Relaxed point defects in ZnGeIn2N4 (P-4)

Each is one defect in a periodic cell, named by the atoms that it adds and removes. Nearby atoms may have rearranged, and its site needn't be the most stable one. Unless it was free, the lattice is the bulk crystal's, which may come from another functional.

One interstitial Ge atom (Ge21In40N80Zn20, charge +2), loosely relaxed in r2SCAN:
161
Lattice="9.5386 0 0 0 9.5386 0 0 0 23.506" pbc="T T T"
N 1.376 1.203 1.026
N 6.14 1.201 0.981
N 3.441 3.581 1.028
N 8.181 3.596 0.951
N 1.385 5.964 1.027
N 6.135 5.966 0.998
N 3.415 8.381 1.048
N 8.204 8.361 0.994
Zn 9.455 2.338 1.788
Zn 4.853 2.433 1.949
Ge 7.156 0.004 2.001
Ge 2.429 4.78 2.048
Ge 7.182 4.782 2.004
Zn 0.023 7.17 1.968
Zn 4.78 7.163 1.983
Ge 2.365 0.008 2.074
N 1.069 3.836 3.017
N 8.342 5.875 3.032
N 5.971 8.484 3.037
N 8.367 1.02 3.08
N 3.718 1.064 3.066
N 6.005 3.739 3.059
N 3.626 5.825 3.084
N 1.174 8.491 3.116
Zn 7.134 2.375 4.104
Ge 4.882 4.842 4.089
Ge 9.513 4.945 4.128
Zn 7.098 7.118 4.07
Zn 2.424 7.169 4.109
Zn 0.637 2.398 4.198
Ge 9.373 9.334 4.158
Ge 4.872 9.469 4.166
Ge 3.029 2.124 4.529
N 8.545 3.602 5.132
N 5.92 1.122 5.193
N 3.878 3.688 5.171
N 1.148 5.942 5.179
N 5.916 5.929 5.182
N 8.319 8.215 5.192
N 3.682 8.416 5.167
N 0.652 0.902 5.4
In 2.376 0.055 6.472
In 2.391 4.725 6.464
In 7.189 4.79 6.479
In 4.758 7.136 6.53
In 7.17 9.459 6.519
In 0.036 7.155 6.569
In 4.898 2.341 6.653
In 9.393 2.373 6.795
N 3.595 1.173 7.846
N 1.248 3.545 7.829
N 6.059 3.598 7.848
N 3.541 5.928 7.785
N 8.373 5.933 7.823
N 5.974 8.287 7.831
N 1.246 8.365 7.815
N 8.207 1.121 7.947
In 4.771 4.78 9.134
In 2.398 7.143 9.149
In 2.424 2.357 9.191
In 0.034 4.763 9.168
In 7.174 7.116 9.164
In 0.012 9.501 9.177
In 4.794 9.491 9.165
In 7.123 2.387 9.274
N 1.203 1.172 10.461
N 5.931 1.159 10.504
N 3.611 3.576 10.455
N 8.388 3.577 10.481
N 5.97 5.935 10.456
N 1.215 5.955 10.46
N 3.592 8.313 10.459
N 8.358 8.313 10.467
In 0.029 2.37 11.803
In 4.766 2.38 11.816
In 2.409 4.764 11.785
In 7.17 4.765 11.797
In 0.02 7.138 11.795
In 4.788 7.135 11.79
In 2.405 9.513 11.784
In 7.17 9.516 11.794
N 3.585 1.166 13.1
N 8.371 1.169 13.09
N 1.214 3.579 13.092
N 5.976 3.574 13.097
N 3.603 5.941 13.095
N 8.37 5.945 13.099
N 1.205 8.339 13.093
N 5.97 8.336 13.095
In 2.402 2.377 14.402
In 7.176 2.372 14.395
In 0.022 4.76 14.427
In 4.79 4.761 14.429
In 2.406 7.143 14.396
In 7.173 7.147 14.4
In 0.022 9.527 14.425
In 4.788 9.527 14.425
N 1.212 1.207 15.72
N 5.983 1.207 15.717
N 3.593 3.549 15.72
N 8.361 3.548 15.718
N 1.214 5.977 15.719
N 5.985 5.976 15.721
N 3.591 8.317 15.719
N 8.362 8.319 15.719
In 0.019 2.379 17.046
In 4.792 2.382 17.047
In 2.405 4.765 17.005
In 7.175 4.763 17.007
In 0.02 7.151 17.046
In 4.791 7.151 17.045
In 2.404 9.534 17.004
In 7.175 9.535 17.004
N 3.65 1.102 18.336
N 8.416 1.103 18.341
N 1.158 3.663 18.337
N 5.929 3.662 18.344
N 3.648 5.874 18.336
N 8.418 5.872 18.34
N 1.16 8.431 18.339
N 5.931 8.431 18.339
Ge 0.022 0.001 19.35
Ge 4.788 4.772 19.35
Ge 4.79 9.537 19.348
Zn 2.406 2.386 19.367
Zn 7.178 2.385 19.379
Ge 0.023 4.77 19.351
Zn 2.409 7.155 19.373
Zn 7.177 7.154 19.376
N 1.072 1.177 20.403
N 5.835 1.175 20.404
N 3.73 3.602 20.4
N 8.513 3.601 20.41
N 1.071 5.945 20.406
N 5.833 5.949 20.406
N 3.738 8.369 20.404
N 8.512 8.367 20.406
Zn 2.406 0.004 21.415
Ge 0.029 2.392 21.398
Ge 4.776 2.387 21.387
Zn 2.409 4.783 21.423
Zn 7.176 4.783 21.413
Ge 0.024 7.158 21.399
Ge 4.786 7.163 21.402
Zn 7.172 9.537 21.414
N 5.955 3.428 22.433
N 3.598 1.36 22.456
N 8.379 1.359 22.45
N 1.211 3.421 22.466
N 3.6 6.143 22.469
N 8.375 6.133 22.455
N 1.209 8.19 22.46
N 5.966 8.196 22.46
Ge 7.151 2.392 23.419
Zn 0.036 4.794 23.446
Zn 4.786 4.786 23.445
Zn 0.017 9.526 23.435
Zn 4.77 0.007 23.457
Ge 2.414 2.394 23.472
Ge 2.403 7.17 23.487
Ge 7.169 7.161 23.461

One interstitial In atom (Ge20In41N80Zn20, charge +3), loosely relaxed in r2SCAN:
161
Lattice="9.5386 0 0 0 9.5386 0 0 0 23.506" pbc="T T T"
In 4.725 0.009 0.088
Ge 2.339 2.418 0.062
Ge 7.147 2.439 0.066
Zn 4.733 4.767 0.061
Zn 9.52 4.756 0.07
Ge 2.342 7.121 0.054
Ge 7.144 7.065 0.108
Zn 0.056 9.532 0.124
N 8.148 8.36 1.041
N 1.346 1.194 1.089
N 6.143 1.228 1.109
N 3.39 3.589 1.076
N 8.167 3.605 1.092
N 1.322 5.939 1.075
N 6.083 5.922 1.105
N 3.344 8.312 1.124
Zn 9.511 2.398 2.137
Ge 2.357 4.767 2.149
Zn 9.518 7.136 2.127
Ge 2.331 0.005 2.185
Zn 4.732 2.431 2.16
Ge 7.13 4.758 2.175
Zn 4.743 7.11 2.166
Ge 7.16 9.536 2.166
N 3.584 1.042 3.121
N 8.356 1.047 3.142
N 1.147 3.722 3.139
N 3.566 5.806 3.15
N 8.34 5.821 3.143
N 1.127 8.484 3.144
N 5.913 8.495 3.108
N 5.916 3.718 3.16
Zn 2.356 2.392 4.183
Zn 7.13 2.379 4.189
Ge 4.741 4.767 4.221
Ge 9.517 4.771 4.21
Zn 2.356 7.147 4.184
Zn 7.129 7.152 4.184
Ge 4.75 9.536 4.203
Ge 9.512 9.536 4.222
N 1.088 1.14 5.205
N 5.853 1.134 5.203
N 3.638 3.62 5.212
N 8.41 3.625 5.203
N 1.082 5.911 5.209
N 5.85 5.915 5.207
N 3.641 8.395 5.194
N 8.4 8.396 5.209
In 9.518 2.386 6.549
In 2.36 4.769 6.512
In 7.133 4.768 6.508
In 2.365 9.535 6.509
In 7.128 9.537 6.517
In 4.749 2.38 6.551
In 4.746 7.158 6.55
In 9.513 7.153 6.551
N 3.534 1.194 7.827
N 8.302 1.198 7.827
N 1.191 3.572 7.829
N 5.961 3.572 7.825
N 3.532 5.97 7.825
N 8.301 5.964 7.828
N 1.189 8.343 7.825
N 5.957 8.344 7.832
In 4.747 0.005 9.13
In 9.517 0.002 9.124
In 4.746 4.773 9.121
In 9.519 4.771 9.125
In 2.363 2.386 9.153
In 7.134 2.389 9.153
In 2.36 7.156 9.152
In 7.132 7.154 9.152
N 1.161 1.19 10.45
N 3.561 3.585 10.447
N 5.931 5.96 10.448
N 5.927 1.2 10.454
N 8.334 3.582 10.451
N 1.166 5.956 10.451
N 3.559 8.353 10.451
N 8.331 8.352 10.452
In 2.36 0.003 11.746
In 7.131 0.008 11.741
In 7.134 4.774 11.743
In 4.741 2.396 11.758
In 9.521 2.389 11.755
In 2.365 4.769 11.751
In 4.743 7.152 11.751
In 9.522 7.155 11.751
N 3.541 1.198 13.078
N 8.321 1.191 13.074
N 1.162 3.592 13.081
N 5.931 3.601 13.076
N 3.56 5.956 13.079
N 8.333 5.953 13.074
N 1.175 8.349 13.078
N 5.934 8.361 13.07
In 7.133 2.405 14.34
In 7.124 7.144 14.334
In 4.735 0.008 14.358
In 9.519 0.003 14.357
In 2.349 2.396 14.364
In 4.74 4.771 14.389
In 9.522 4.777 14.389
In 2.369 7.151 14.359
N 1.128 1.229 15.704
N 5.916 1.247 15.682
N 3.541 3.565 15.711
N 8.315 3.556 15.709
N 1.179 5.988 15.712
N 5.938 6.006 15.708
N 3.571 8.332 15.704
N 8.34 8.299 15.681
In 7.126 0.002 16.83
In 2.339 0.003 16.911
In 7.128 4.782 16.948
In 4.729 2.394 17.016
In 9.503 2.403 17.027
In 2.359 4.774 16.985
In 4.74 7.157 17.021
In 9.524 7.15 17.017
N 3.507 1.143 18.295
N 1.102 3.671 18.342
N 5.857 3.708 18.309
N 3.602 5.896 18.34
N 8.387 5.861 18.329
N 1.173 8.409 18.321
N 8.369 1.034 18.374
N 5.868 8.521 18.376
Ge 4.541 0.033 19.343
Ge 4.718 4.782 19.35
Zn 2.35 2.435 19.384
Zn 7.115 2.609 19.378
Ge 9.526 4.774 19.365
Zn 7.12 6.977 19.369
Zn 2.355 7.122 19.392
Ge 0.138 9.536 19.35
Zn 7.09 0.046 19.631
N 1.056 1.201 20.441
N 5.681 1.205 20.364
N 3.688 3.62 20.423
N 8.478 3.612 20.445
N 1.022 5.943 20.434
N 5.779 5.931 20.43
N 8.524 8.385 20.436
N 3.652 8.359 20.461
Ge 4.734 2.435 21.441
Ge 4.731 7.132 21.431
Ge 9.531 2.402 21.455
Zn 2.359 4.775 21.487
Zn 7.124 4.77 21.5
Ge 9.532 7.114 21.483
Zn 2.313 9.533 21.498
Zn 7.413 9.366 21.992
N 3.521 1.396 22.471
N 1.162 3.429 22.504
N 5.933 3.418 22.503
N 3.564 6.132 22.509
N 8.324 6.102 22.508
N 5.968 8.115 22.513
N 1.158 8.172 22.517
N 8.372 1.403 22.563

One interstitial In atom (Ge20In41N80Zn20, charge +1), loosely relaxed in r2SCAN:
161
Lattice="9.5386 0 0 0 9.5386 0 0 0 23.506" pbc="T T T"
Zn 0 0 -0.001
Zn 4.769 0 -0.002
Ge 2.385 2.384 0.001
Ge 7.154 2.384 0.001
Zn 0 4.769 -0.001
Zn 4.769 4.769 -0.001
Ge 2.384 7.154 0.001
Ge 7.154 7.154 0.001
N 1.352 1.187 1.025
N 6.121 1.187 1.024
N 3.416 3.582 1.025
N 8.186 3.582 1.025
N 1.352 5.956 1.025
N 6.122 5.957 1.025
N 3.417 8.351 1.025
N 8.186 8.351 1.025
Zn 4.767 2.384 2.026
Zn 9.537 2.385 2.026
Zn -0.001 7.152 2.026
Zn 4.769 7.154 2.026
Ge 2.384 -0.001 2.057
Ge 7.154 0 2.057
Ge 2.385 4.769 2.058
Ge 7.153 4.769 2.057
N 3.592 1.049 3.069
N 8.361 1.051 3.07
N 1.174 3.718 3.068
N 5.941 3.721 3.067
N 3.595 5.817 3.068
N 8.362 5.819 3.069
N 1.176 8.487 3.069
N 5.945 8.489 3.069
Ge -0.001 -0.001 4.099
Zn 2.388 2.388 4.069
Zn 7.147 2.388 4.068
Ge -0.001 4.768 4.102
Ge 4.768 4.769 4.106
Zn 2.389 7.15 4.068
Zn 7.149 7.15 4.069
Ge 4.769 9.538 4.101
N 1.1 1.14 5.125
N 5.862 1.146 5.128
N 3.665 3.628 5.131
N 8.425 3.638 5.127
N 1.111 5.899 5.127
N 5.871 5.909 5.131
N 3.674 8.39 5.127
N 8.437 8.398 5.125
In 2.398 0.005 6.379
In 0.001 2.399 6.426
In 2.389 4.765 6.411
In 7.148 4.773 6.411
In 9.535 7.139 6.426
In 7.139 9.533 6.379
In 4.767 2.391 6.455
In 4.77 7.147 6.455
N 8.286 1.229 7.722
N 1.252 8.307 7.722
N 3.532 1.198 7.752
N 1.214 3.553 7.754
N 5.985 3.573 7.76
N 3.555 5.961 7.759
N 8.321 5.986 7.754
N 6.002 8.342 7.752
In 9.537 9.536 8.855
In 4.769 0.003 9
In 0 4.771 9
In 4.769 4.767 9.047
In 2.399 2.401 9.08
In 7.147 2.395 9.09
In 2.397 7.143 9.089
In 7.134 7.138 9.079
N 5.871 1.244 10.373
N 3.585 3.581 10.401
N 8.304 3.664 10.374
N 1.238 5.876 10.373
N 5.954 5.955 10.401
N 3.668 8.299 10.372
N 1.19 1.192 10.465
N 8.346 8.344 10.465
In 2.737 0 11.75
In 6.8 0.003 11.748
In 2.463 4.769 11.75
In 4.767 2.462 11.758
In 0.004 2.743 11.758
In 7.077 4.769 11.751
In 0 6.8 11.754
In 4.771 7.077 11.754
In 9.537 9.538 11.75
N 8.354 1.188 13.049
N 3.664 1.234 13.137
N 5.958 3.583 13.109
N 1.242 3.67 13.139
N 8.298 5.872 13.137
N 3.581 5.956 13.105
N 5.878 8.303 13.132
N 1.186 8.355 13.05
In 2.399 2.398 14.416
In 7.139 2.399 14.427
In 2.401 7.138 14.426
In 7.143 7.147 14.417
In 4.773 -0.001 14.505
In -0.001 4.769 14.508
In 4.77 4.772 14.456
In 0.004 0.003 14.66
N 3.579 3.558 15.748
N 5.963 5.985 15.747
N 5.987 1.214 15.755
N 1.236 1.257 15.788
N 8.342 3.534 15.757
N 1.196 6.005 15.756
N 3.553 8.325 15.753
N 8.31 8.287 15.786
In 2.392 4.773 17.049
In 7.147 4.768 17.049
In 7.143 0.002 17.079
In 4.774 2.391 17.093
In 9.534 2.399 17.127
In 0.007 7.143 17.126
In 4.767 7.151 17.092
In 2.4 9.537 17.08
N 3.641 1.112 18.379
N 8.401 1.101 18.382
N 1.148 3.678 18.378
N 5.909 3.668 18.375
N 3.632 5.873 18.374
N 8.393 5.863 18.378
N 1.141 8.439 18.382
N 5.901 8.428 18.378
Ge 0.001 0 19.409
Ge 4.771 0.001 19.406
Zn 2.39 2.391 19.432
Zn 7.152 2.39 19.432
Ge 0.001 4.77 19.406
Ge 4.77 4.77 19.402
Zn 7.151 7.149 19.432
Zn 2.39 7.15 19.432
N 1.053 1.179 20.437
N 5.821 1.176 20.438
N 3.722 3.596 20.439
N 8.49 3.593 20.438
N 1.051 5.947 20.438
N 5.819 5.944 20.439
N 3.719 8.364 20.438
N 8.487 8.361 20.437
Ge 4.769 7.154 21.45
Zn 2.386 0.001 21.478
Zn 7.154 0 21.478
Ge 0.001 2.385 21.45
Ge 4.77 2.385 21.45
Zn 2.386 4.771 21.478
Zn 7.154 4.769 21.478
Ge 0 7.154 21.45
N 3.582 1.353 22.482
N 8.351 1.353 22.482
N 1.189 3.417 22.483
N 5.958 3.417 22.483
N 3.581 6.123 22.483
N 8.351 6.122 22.482
N 1.188 8.186 22.482
N 5.957 8.186 22.482

One interstitial In atom (Ge20In41N80Zn20, charge +2, atomic moments summing to 0.7 μB), relaxed in r2SCAN:
161
Lattice="9.5386 0 0 0 9.5386 0 0 0 23.506" pbc="T T T"
Zn 4.768 0 -0.002
Zn 9.537 0 -0.002
Ge 2.384 2.385 0
Ge 7.153 2.385 0
Zn 4.768 4.77 -0.001
Zn 9.537 4.77 -0.001
Ge 2.384 7.154 0
Ge 7.153 7.154 0
N 1.351 1.188 1.025
N 6.12 1.188 1.025
N 3.416 3.581 1.025
N 8.185 3.582 1.025
N 1.352 5.957 1.025
N 6.121 5.958 1.024
N 3.417 8.35 1.025
N 8.186 8.351 1.025
Zn 4.767 2.384 2.023
Zn 9.536 2.384 2.022
Zn -0.001 7.153 2.022
Zn 4.768 7.153 2.023
Ge 2.383 -0.001 2.053
Ge 7.153 0 2.053
Ge 2.384 4.768 2.054
Ge 7.152 4.77 2.054
N 3.59 1.048 3.069
N 8.359 1.051 3.072
N 1.175 3.717 3.068
N 5.942 3.721 3.068
N 3.594 5.816 3.069
N 8.362 5.82 3.069
N 1.178 8.486 3.071
N 5.946 8.489 3.069
Ge 4.768 -0.001 4.095
Ge 9.538 -0.001 4.095
Zn 2.388 2.388 4.06
Zn 7.146 2.389 4.06
Ge 4.768 4.769 4.103
Ge 9.538 4.768 4.095
Zn 2.39 7.148 4.06
Zn 7.148 7.15 4.06
N 1.101 1.138 5.127
N 5.862 1.145 5.128
N 3.665 3.628 5.133
N 8.426 3.639 5.128
N 1.111 5.897 5.128
N 5.872 5.908 5.134
N 3.675 8.391 5.128
N 8.436 8.399 5.127
In 2.396 0 6.373
In 9.537 2.396 6.42
In 2.391 4.766 6.406
In 7.147 4.77 6.406
In 0 7.141 6.42
In 7.142 9.537 6.373
In 4.769 2.39 6.451
In 4.769 7.147 6.451
N 8.292 1.225 7.733
N 1.247 8.31 7.732
N 3.531 1.196 7.753
N 1.214 3.549 7.755
N 5.985 3.572 7.764
N 3.554 5.963 7.764
N 8.324 5.988 7.755
N 6.007 8.342 7.753
In 0.001 9.537 8.87
In 4.77 0.001 8.991
In 0.001 4.77 8.993
In 4.77 4.767 9.041
In 2.402 2.401 9.076
In 7.148 2.393 9.086
In 2.395 7.146 9.086
In 7.136 7.136 9.076
N 5.871 1.243 10.373
N 3.585 3.581 10.402
N 8.304 3.663 10.375
N 1.239 5.875 10.374
N 5.955 5.955 10.401
N 3.671 8.297 10.373
N 1.195 1.196 10.472
N 8.346 8.343 10.471
In 2.74 -0.001 11.748
In 6.8 0.002 11.748
In -0.001 0.001 11.754
In 4.769 2.465 11.758
In 0.002 2.738 11.758
In 2.467 4.77 11.752
In 7.075 4.768 11.752
In 0.002 6.8 11.755
In 4.773 7.074 11.757
N 8.346 1.193 13.041
N 1.196 8.348 13.039
N 3.662 1.235 13.135
N 5.957 3.585 13.109
N 1.242 3.668 13.137
N 8.301 5.872 13.135
N 3.584 5.955 13.108
N 5.879 8.304 13.135
In 2.396 2.394 14.421
In 7.138 2.402 14.431
In 2.402 7.137 14.431
In 7.149 7.147 14.421
In 4.771 0 14.513
In 0.002 4.769 14.516
In 4.771 4.772 14.466
In 0.003 0.002 14.638
N 3.576 3.556 15.744
N 5.967 5.987 15.744
N 1.228 1.249 15.777
N 5.988 1.214 15.753
N 8.343 3.533 15.755
N 1.198 6.007 15.755
N 3.551 8.325 15.752
N 8.316 8.294 15.776
In 2.398 0.002 17.086
In 7.143 0 17.086
In 0 2.399 17.133
In 4.772 2.392 17.099
In 2.393 4.77 17.055
In 7.148 4.771 17.055
In 0.003 7.142 17.132
In 4.768 7.149 17.099
N 3.642 1.112 18.377
N 8.402 1.103 18.379
N 1.147 3.678 18.377
N 5.909 3.668 18.372
N 3.631 5.874 18.372
N 8.394 5.864 18.377
N 1.139 8.439 18.378
N 5.898 8.429 18.377
Ge 0.001 0.001 19.412
Ge 4.77 0.001 19.411
Zn 2.39 2.393 19.442
Zn 7.15 2.391 19.442
Ge 0.001 4.771 19.411
Ge 4.77 4.771 19.404
Zn 7.149 7.149 19.442
Zn 2.389 7.151 19.442
N 1.052 1.181 20.435
N 5.82 1.178 20.438
N 3.722 3.596 20.438
N 8.49 3.592 20.437
N 1.049 5.949 20.437
N 5.817 5.945 20.437
N 3.718 8.364 20.438
N 8.487 8.361 20.435
Zn 2.384 0.002 21.481
Zn 7.153 0 21.481
Ge 0.001 2.385 21.453
Ge 4.77 2.386 21.453
Zn 2.385 4.771 21.481
Zn 7.153 4.769 21.481
Ge 4.768 7.155 21.453
Ge 9.538 7.155 21.454
N 3.581 1.354 22.481
N 8.35 1.353 22.481
N 1.188 3.418 22.482
N 5.958 3.418 22.482
N 3.58 6.123 22.482
N 8.349 6.122 22.481
N 1.188 8.188 22.482
N 5.957 8.187 22.482

N in place of one Zn atom (Ge20In40N81Zn19, charge +1), loosely relaxed in r2SCAN:
160
Lattice="9.5386 0 0 0 9.5386 0 0 0 23.506" pbc="T T T"
N 1.338 1.174 1.021
N 6.083 1.203 1.021
N 3.398 3.575 1.034
N 8.162 3.571 1.021
N 1.358 5.945 1.025
N 6.104 5.949 1.017
N 3.399 8.329 1.01
N 8.17 8.34 1.02
Ge 2.402 0.009 2.037
Zn 0.019 2.403 2.019
Zn 4.744 7.134 2.013
Zn 9.516 7.084 1.969
Ge 7.09 9.526 2.01
Zn 4.704 2.402 2.092
Ge 2.37 4.737 2.099
Ge 7.136 4.762 2.053
N 3.637 0.966 3.039
N 8.331 1.044 3.048
N 1.073 3.77 3.028
N 5.94 3.729 3.098
N 3.589 5.814 3.095
N 8.332 5.829 3.087
N 1.193 8.472 3.081
N 5.947 8.469 3.081
Ge 9.358 9.335 3.922
Zn 7.116 2.384 4.094
Ge 9.526 4.782 4.115
Zn 2.388 7.116 4.108
Zn 7.126 7.141 4.063
Ge 4.768 9.522 4.119
Ge 4.788 4.799 4.153
N 2.017 2.006 4.456
N 1.258 1.306 4.998
N 5.867 1.122 5.159
N 8.427 3.613 5.154
N 1.084 5.911 5.167
N 5.924 5.966 5.152
N 3.656 8.384 5.17
N 8.441 8.406 5.191
N 3.811 3.788 5.31
In 2.401 4.791 6.445
In 7.136 0.016 6.464
In 4.784 2.401 6.486
In 7.126 4.789 6.459
In 0.006 7.137 6.513
In 4.802 7.124 6.516
In 2.564 9.405 6.636
In 9.426 2.556 6.653
N 3.593 1.231 7.835
N 8.346 1.183 7.796
N 1.248 3.61 7.829
N 6.017 3.565 7.817
N 3.551 6 7.824
N 8.329 5.965 7.802
N 1.194 8.353 7.81
N 5.99 8.356 7.805
In 0.01 0.014 9.146
In 0.007 4.808 9.146
In 4.783 4.778 9.101
In 7.163 7.162 9.144
In 4.811 0.009 9.151
In 2.401 2.404 9.168
In 7.165 2.4 9.165
In 2.401 7.16 9.175
N 1.199 1.203 10.449
N 3.605 3.599 10.446
N 8.376 3.591 10.45
N 5.964 5.967 10.438
N 8.362 8.356 10.444
N 5.984 1.202 10.461
N 1.197 5.978 10.463
N 3.596 8.373 10.452
In 2.394 0.012 11.778
In 7.173 0.005 11.782
In 0.014 2.398 11.784
In 4.781 2.397 11.778
In 2.402 4.778 11.774
In 7.159 4.779 11.766
In 0.004 7.167 11.787
In 4.783 7.161 11.772
N 3.592 1.198 13.082
N 8.366 1.195 13.086
N 1.203 3.597 13.084
N 5.97 3.594 13.082
N 3.594 5.966 13.082
N 8.355 5.961 13.081
N 1.199 8.364 13.085
N 5.967 8.361 13.082
In 0.008 0.005 14.422
In 4.777 0.007 14.416
In 2.392 2.391 14.392
In 7.162 2.391 14.39
In 0.006 4.778 14.417
In 4.777 4.774 14.417
In 2.394 7.159 14.39
In 7.158 7.157 14.392
N 1.202 1.22 15.715
N 5.971 1.22 15.713
N 3.58 3.563 15.713
N 8.35 3.564 15.712
N 1.202 5.99 15.713
N 5.969 5.988 15.714
N 3.58 8.333 15.711
N 8.347 8.33 15.713
In 2.382 4.768 17.009
In 7.152 4.768 17.008
In 4.766 7.153 17.05
In 2.383 9.536 17.009
In 7.15 9.537 17.009
In 4.766 2.384 17.051
In 9.536 2.384 17.051
In 9.536 7.152 17.051
N 3.625 1.103 18.337
N 8.394 1.103 18.337
N 1.134 3.665 18.338
N 5.904 3.665 18.338
N 3.626 5.873 18.337
N 8.395 5.872 18.337
N 1.134 8.434 18.338
N 5.903 8.434 18.338
Zn 2.371 2.375 19.389
Zn 7.142 2.377 19.39
Ge 4.761 4.765 19.361
Ge 9.529 4.764 19.362
Zn 2.372 7.146 19.39
Zn 7.142 7.146 19.388
Ge 4.76 9.534 19.362
Ge 9.529 9.534 19.362
N 1.035 1.171 20.41
N 5.806 1.171 20.409
N 3.709 3.588 20.403
N 8.481 3.588 20.409
N 1.037 5.938 20.409
N 5.809 5.941 20.408
N 3.71 8.359 20.408
N 8.478 8.358 20.407
Ge 4.752 2.379 21.419
Ge 9.524 2.377 21.425
Zn 2.367 4.753 21.437
Zn 7.136 4.754 21.441
Ge 4.755 7.146 21.419
Ge 9.523 7.144 21.419
Zn 2.365 9.526 21.441
Zn 7.135 9.528 21.438
N 3.563 1.349 22.463
N 8.332 1.347 22.468
N 1.174 3.407 22.469
N 5.937 3.411 22.461
N 3.569 6.109 22.455
N 8.34 6.11 22.467
N 1.172 8.173 22.464
N 5.941 8.18 22.467
Ge 2.373 2.38 23.499
Ge 7.132 2.384 23.489
Zn 4.742 4.753 23.488
Zn 9.53 4.75 23.495
Ge 2.374 7.136 23.482
Ge 7.135 7.138 23.482
Zn 4.739 9.534 23.48
Zn 9.522 9.53 23.475

N in place of one Zn atom (Ge20In40N81Zn19, charge -1), loosely relaxed in r2SCAN:
160
Lattice="9.5386 0 0 0 9.5386 0 0 0 23.506" pbc="T T T"
Zn 4.745 0.013 0.004
Zn 9.532 0.007 -0.001
Ge 2.38 2.389 0.013
Ge 7.139 2.389 0.01
Zn 0.006 4.753 0.016
Zn 4.747 4.759 0.003
N 1.349 1.181 1.021
N 6.091 1.202 1.028
N 3.402 3.59 1.045
N 8.173 3.577 1.03
N 1.365 5.964 1.003
N 6.107 5.955 1.012
N 3.396 8.352 1.009
N 8.171 8.353 1.006
Zn 9.523 7.112 1.997
Zn 4.748 7.16 2.026
Ge 7.113 9.534 2.037
Ge 2.386 0.016 2.085
Zn 0.057 2.397 2.095
Zn 4.691 2.409 2.145
Ge 2.368 4.769 2.109
Ge 7.144 4.775 2.064
N 3.672 0.937 3.045
N 1.052 3.854 2.999
N 8.335 1.031 3.056
N 5.948 3.744 3.103
N 3.6 5.84 3.097
N 8.319 5.851 3.088
N 1.162 8.455 3.058
N 5.958 8.466 3.082
Ge 9.411 9.393 4.028
Zn 7.136 2.385 4.102
Ge 9.52 4.804 4.119
Zn 2.377 7.143 4.116
Zn 7.14 7.162 4.093
Ge 4.777 9.505 4.137
Ge 4.801 4.823 4.168
N 1.797 1.759 4.3
N 1.074 1.054 5.036
N 5.881 1.118 5.16
N 8.456 3.607 5.168
N 1.084 5.925 5.175
N 5.936 5.981 5.169
N 3.644 8.406 5.199
N 8.411 8.37 5.196
N 3.829 3.803 5.296
In 2.402 4.778 6.422
In 7.139 0.002 6.473
In 4.775 2.398 6.462
In 7.143 4.767 6.457
In -0.001 7.136 6.528
In 4.775 7.139 6.519
In 0 2.44 6.572
In 2.441 9.515 6.57
N 3.599 1.226 7.82
N 8.344 1.186 7.795
N 1.252 3.6 7.81
N 6.013 3.558 7.814
N 3.548 5.986 7.826
N 8.325 5.951 7.813
N 1.201 8.335 7.826
N 5.99 8.344 7.816
In 0.015 0.014 9.122
In 4.793 0.002 9.123
In 2.412 2.404 9.141
In 7.164 2.385 9.144
In 0.011 4.778 9.118
In 4.787 4.775 9.083
In 7.168 7.156 9.139
In 2.392 7.149 9.158
N 1.206 1.208 10.44
N 3.611 3.596 10.442
N 8.373 3.578 10.446
N 5.967 5.961 10.44
N 3.591 8.364 10.449
N 8.367 8.358 10.445
N 5.974 1.19 10.453
N 1.19 5.958 10.458
In 2.392 0.011 11.76
In 7.17 0.002 11.765
In 0.016 2.392 11.769
In 4.785 2.392 11.762
In 2.405 4.773 11.757
In 7.163 4.771 11.751
In 0.009 7.161 11.768
In 4.781 7.157 11.755
N 3.592 1.195 13.079
N 8.364 1.192 13.082
N 1.204 3.593 13.082
N 5.971 3.59 13.08
N 3.593 5.964 13.079
N 8.356 5.957 13.078
N 1.197 8.363 13.081
N 5.966 8.356 13.078
In 0.007 0.005 14.412
In 4.778 0.005 14.405
In 2.394 2.389 14.382
In 7.162 2.389 14.379
In 0.007 4.773 14.406
In 4.778 4.774 14.404
In 2.393 7.159 14.377
In 7.159 7.155 14.379
N 1.203 1.219 15.713
N 5.97 1.22 15.71
N 3.579 3.564 15.71
N 8.348 3.562 15.71
N 1.201 5.99 15.71
N 5.969 5.988 15.712
N 3.579 8.332 15.709
N 8.347 8.329 15.71
In 7.154 0 17.003
In 4.768 2.386 17.045
In 9.537 2.385 17.046
In 2.384 4.771 17.005
In 7.153 4.769 17.004
In 4.768 7.155 17.046
In 9.537 7.154 17.046
In 2.384 9.537 17.006
N 3.627 1.106 18.336
N 8.396 1.105 18.336
N 1.134 3.669 18.336
N 5.905 3.668 18.337
N 3.628 5.876 18.337
N 8.396 5.874 18.336
N 1.134 8.437 18.337
N 5.904 8.439 18.336
Ge 4.764 0.001 19.366
Ge 9.531 0 19.367
Zn 2.374 2.383 19.392
Zn 7.145 2.384 19.393
Ge 4.764 4.77 19.367
Ge 9.532 4.769 19.367
Zn 2.375 7.153 19.395
Zn 7.145 7.153 19.393
N 1.037 1.18 20.408
N 5.809 1.178 20.409
N 3.713 3.592 20.404
N 8.483 3.593 20.41
N 1.039 5.945 20.409
N 5.814 5.946 20.408
N 3.713 8.366 20.408
N 8.479 8.364 20.408
Ge 4.759 2.386 21.43
Ge 9.528 2.385 21.435
Ge 4.76 7.153 21.427
Ge 9.528 7.154 21.43
Zn 2.371 0.008 21.46
Zn 7.14 0.004 21.463
Zn 2.37 4.76 21.458
Zn 7.143 4.762 21.466
N 3.568 1.362 22.465
N 8.335 1.358 22.47
N 1.183 3.41 22.47
N 5.946 3.416 22.466
N 3.572 6.119 22.453
N 8.344 6.118 22.466
N 1.178 8.191 22.454
N 5.944 8.188 22.464
Ge 7.14 7.149 23.492
Ge 2.378 7.157 23.488
